Relaxed structures from a DFT study of interstitial Zr in Zr3Al (Pm-3m)

They can include metastable forms and reference structures, such as a clean host or a free molecule. Learned potentials proposed many of the starting structures, and made any amorphous part.

A periodic cell (Al32Zr97), relaxed in r2SCAN:
129
Lattice="8.7549 8.7549 8.7549 8.7549 -8.7549 -8.7549 -8.7549 8.7549 -8.7549" pbc="T T T"
Zr 2.164 -0.011 -15.33
Zr -0.012 2.164 -15.33
Zr 2.178 2.179 -13.079
Al 4.367 4.367 -11.072
Zr 4.366 -2.209 -10.957
Zr 2.133 -0.093 -10.964
Zr -0.093 2.134 -10.964
Zr -2.209 4.366 -10.957
Zr 4.366 1.779 -10.905
Zr 1.779 4.366 -10.905
Zr 6.562 -6.544 -8.757
Zr 6.562 -2.234 -8.757
Zr 2.166 2.167 -8.819
Zr 6.565 2.167 -8.819
Zr -6.544 6.562 -8.757
Zr -2.234 6.562 -8.757
Zr 2.166 6.566 -8.819
Zr 6.565 6.565 -8.82
Al 4.366 -0.079 -8.721
Al -0.079 4.366 -8.721
Al 4.366 4.366 -8.605
Zr 10.821 -4.389 -6.673
Zr -4.389 10.821 -6.673
Zr 6.555 -4.389 -6.585
Zr 4.366 -2.208 -6.587
Zr 8.744 -2.187 -6.575
Zr 2.164 -0.005 -6.585
Zr 6.568 -0.005 -6.585
Zr 10.919 -0.011 -6.575
Zr -0.005 2.164 -6.585
Zr 4.366 2.171 -6.591
Zr 8.737 2.164 -6.585
Zr -2.208 4.366 -6.587
Zr 2.171 4.366 -6.591
Zr 6.561 4.366 -6.591
Zr -4.389 6.555 -6.585
Zr -0.005 6.568 -6.585
Zr 4.366 6.562 -6.591
Zr 8.737 6.568 -6.585
Zr -2.187 8.744 -6.575
Zr 2.164 8.737 -6.585
Zr 6.568 8.737 -6.585
Zr -0.011 10.919 -6.575
Al 8.709 -4.389 -4.426
Zr 2.215 -2.195 -4.416
Zr 6.517 -2.195 -4.416
Al 4.366 -0.002 -4.405
Al 8.741 -0.008 -4.404
Zr -2.195 2.215 -4.416
Zr 2.182 2.182 -4.401
Zr 6.551 2.182 -4.401
Zr 10.927 2.215 -4.416
Al -0.003 4.366 -4.405
Al 4.366 4.366 -4.413
Al 8.735 4.366 -4.406
Zr -2.195 6.517 -4.416
Zr 10.927 6.517 -4.416
Zr 2.182 6.551 -4.401
Zr 6.551 6.551 -4.401
Al -4.389 8.709 -4.426
Al -0.008 8.741 -4.404
Al 4.366 8.735 -4.406
Al 8.74 8.741 -4.404
Zr 2.215 10.927 -4.416
Zr 6.517 10.927 -4.416
Zr 10.933 -2.201 -4.324
Zr -2.201 10.934 -4.324
Zr 4.366 -2.196 -2.207
Zr 8.662 -2.156 -2.209
Zr 13.121 -1.801 -2.15
Zr 2.189 -0.003 -2.223
Zr 6.543 -0.003 -2.223
Zr 10.888 0.07 -2.209
Zr -0.003 2.189 -2.223
Zr 4.366 2.189 -2.217
Zr 8.735 2.19 -2.223
Zr 13.121 2.187 -2.202
Zr -2.196 4.366 -2.207
Zr 2.189 4.366 -2.217
Zr 6.543 4.366 -2.217
Zr 10.928 4.366 -2.207
Zr -0.003 6.543 -2.223
Zr 4.366 6.543 -2.217
Zr 8.735 6.543 -2.223
Zr -2.156 8.662 -2.209
Zr 2.189 8.735 -2.223
Zr 6.543 8.735 -2.223
Zr 0.07 10.888 -2.209
Zr 4.366 10.928 -2.207
Zr -1.801 13.121 -2.15
Zr 2.187 13.121 -2.202
Zr 2.175 2.175 -0.053
Zr 6.557 2.175 -0.053
Zr 2.175 6.557 -0.053
Zr 6.557 6.557 -0.053
Al 4.366 -0.021 -0.042
Al 8.736 -0.004 -0.014
Al 13.121 0.057 0.033
Zr 10.925 2.211 -0.002
Al -0.021 4.366 -0.043
Al 4.366 4.366 0.037
Al 8.754 4.366 -0.043
Al 13.121 4.366 -0.02
Zr 10.925 6.521 -0.002
Al -0.004 8.736 -0.014
Al 8.736 8.736 -0.014
Al 4.366 8.754 -0.042
Zr 2.211 10.925 -0.002
Zr 6.521 10.926 -0.002
Al 0.057 13.121 0.033
Al 4.366 13.121 -0.02
Zr 6.666 4.366 2.082
Zr 4.366 6.666 2.082
Zr 13.121 2.185 2.168
Zr 10.932 4.366 2.17
Zr 8.744 6.568 2.18
Zr 6.568 8.744 2.18
Zr 4.366 10.932 2.17
Zr 2.185 13.121 2.168
Zr 4.367 4.367 3.86
Al 8.778 4.366 4.328
Al 4.366 8.779 4.329
Al 13.121 4.366 4.361
Zr 6.554 6.554 4.431
Al 8.747 8.747 4.351
Al 4.366 13.121 4.361
Zr 8.825 6.599 6.546
Zr 6.599 8.825 6.546
Al 8.751 8.751 8.741

A periodic cell (Al32Zr97), relaxed in r2SCAN:
129
Lattice="8.7549 8.7549 8.7549 8.7549 -8.7549 -8.7549 -8.7549 8.7549 -8.7549" pbc="T T T"
Zr 2.092 2.268 -13.254
Zr 4.359 -2.507 -11.179
Zr 1.852 -0.001 -11.18
Zr 4.359 2.509 -11.18
Zr -0.059 2.212 -11.016
Zr -2.203 4.37 -10.989
Zr 2.147 4.42 -11.015
Al 4.36 0.001 -10.345
Zr 2.297 -2.062 -8.877
Zr 6.422 -2.062 -8.877
Zr 2.298 2.062 -8.877
Zr 6.422 2.062 -8.877
Al 0.015 4.344 -8.829
Al 4.36 4.371 -8.825
Zr -2.196 6.556 -8.825
Zr 2.191 6.584 -8.826
Zr 6.528 6.583 -8.826
Al 4.36 -0.001 -7.995
Zr 8.7 -6.533 -6.669
Zr 6.54 -4.35 -6.652
Zr 8.71 -2.18 -6.652
Zr 0.009 2.18 -6.652
Zr 8.71 2.18 -6.652
Zr -2.173 4.34 -6.669
Zr 2.18 4.35 -6.652
Zr 6.539 4.35 -6.652
Zr -4.395 6.516 -6.657
Zr 0.019 6.533 -6.669
Zr 8.7 6.533 -6.669
Zr -6.634 8.755 -6.657
Zr -2.156 8.755 -6.657
Zr 4.36 6.543 -6.634
Zr 2.199 8.755 -6.649
Zr 6.521 8.755 -6.649
Zr 4.36 -2.303 -6.487
Zr 2.057 0 -6.487
Zr 6.663 0 -6.487
Zr 4.36 2.303 -6.487
Al 8.713 -4.354 -4.458
Zr 10.913 -2.167 -4.464
Zr 10.913 2.167 -4.464
Al 0.006 4.354 -4.458
Al 8.713 4.354 -4.458
Zr -2.127 6.487 -4.499
Zr 10.847 6.487 -4.499
Zr 2.193 6.553 -4.464
Zr 6.527 6.553 -4.464
Al 0.056 8.755 -4.537
Al 4.36 8.755 -4.457
Al 8.663 8.755 -4.537
Zr -2.127 11.023 -4.499
Zr 2.193 10.957 -4.464
Zr 6.527 10.957 -4.464
Zr 6.56 -2.2 -4.384
Al 4.36 0 -4.422
Al 8.76 0 -4.403
Zr 2.16 2.2 -4.384
Zr 6.559 2.2 -4.385
Al 4.36 4.4 -4.403
Zr -4.395 8.755 -4.431
Zr -1.887 8.754 -2.425
Zr 13.114 -2.194 -2.287
Zr 10.932 0 -2.261
Zr 13.115 2.194 -2.287
Zr -2.183 4.336 -2.261
Zr 10.902 4.336 -2.261
Zr 0.025 6.542 -2.26
Zr 8.695 6.542 -2.261
Zr 4.36 6.572 -2.261
Zr 2.165 8.755 -2.287
Zr 6.554 8.755 -2.287
Zr 4.36 10.938 -2.261
Zr 0.024 10.967 -2.261
Zr -2.183 13.174 -2.261
Zr 4.36 -2.185 -2.232
Zr 8.745 -2.192 -2.234
Zr 2.174 0 -2.232
Zr 6.545 0 -2.232
Zr -0.026 2.192 -2.234
Zr 4.36 2.185 -2.232
Zr 8.745 2.192 -2.235
Zr 2.168 4.385 -2.234
Zr 6.552 4.385 -2.235
Zr 2.168 13.125 -2.234
Al 8.751 0 -0.072
Al 13.115 0 -0.082
Zr 2.161 2.199 -0.07
Zr 6.559 2.199 -0.07
Zr 10.946 2.171 -0.072
Zr 15.283 2.171 -0.072
Al -0.051 4.411 -0.074
Al 4.36 4.392 -0.071
Al 8.77 4.411 -0.074
Al 13.115 4.384 -0.07
Zr 2.189 6.586 -0.071
Zr 6.531 6.586 -0.072
Al -0.024 8.755 -0.07
Al 4.36 8.755 -0.082
Al 8.743 8.755 -0.07
Zr 2.188 10.923 -0.072
Zr 6.531 10.923 -0.072
Al -0.051 13.099 -0.074
Al 4.36 13.118 -0.071
Zr 2.161 15.311 -0.07
Al 4.36 0 -0.021
Zr 4.36 2.24 2.098
Zr 8.774 2.222 2.086
Zr 13.115 2.212 2.121
Zr 2.138 4.415 2.086
Zr 6.582 4.415 2.086
Zr 10.935 4.404 2.103
Zr 4.36 6.594 2.106
Zr 8.764 6.575 2.103
Zr 2.148 8.755 2.121
Zr 6.572 8.755 2.121
Zr 4.36 10.916 2.106
Zr 2.138 13.095 2.086
Al 4.36 4.452 4.218
Al 4.36 13.059 4.218
Al 8.761 4.401 4.297
Zr 6.562 6.588 4.291
Al 4.36 8.755 4.298
Zr 6.562 10.922 4.291
Al 13.115 4.354 4.352
Zr 10.915 6.555 4.37
Al 8.714 8.755 4.352
Zr 8.73 6.563 6.521
Zr 6.543 8.755 6.494
Al 8.723 8.755 8.684
